Relaxed surfaces of HfNb2C3 (P-3m1)

Miller indices refer to the conventional cell with roughly a = 3.2 Å, c = 7.9 Å. A slab's termination, or an adsorbate's site, needn't be the most stable one. Unless it was free, the lattice is the bulk crystal's, which may come from another functional.

A (10-12) slab (15 C, 5 Hf and 10 Nb atoms), relaxed in r2SCAN:
30
Lattice="3.2062 0 0 0 9.6083 0 0 0 24.1235" pbc="T T F"
C 1.603 1.611 7.504
C 1.603 4.752 7.513
C 1.603 8.048 7.514
Hf 0 6.419 7.572
Nb 0 0.033 7.698
Nb 0 3.175 7.675
C 0 3.179 9.743
Nb 1.603 1.529 9.808
Hf 1.603 4.849 9.849
C 0 6.451 9.779
Nb 1.603 8.058 9.809
C 0 9.604 9.778
C 1.603 1.56 12.047
Nb 0 9.557 11.972
Hf 0 3.189 12.062
C 1.603 4.818 12.076
C 1.603 7.993 12.062
Nb 0 6.43 12.151
Hf 1.603 1.528 14.274
Nb 1.603 4.848 14.315
C 0 6.382 14.346
Nb 1.603 7.928 14.314
C 0 9.535 14.345
C 0 3.199 14.38
Nb 0 3.203 16.448
Nb 0 6.345 16.425
C 1.603 1.626 16.61
C 1.603 4.767 16.619
C 1.603 7.938 16.61
Hf 0 9.567 16.551
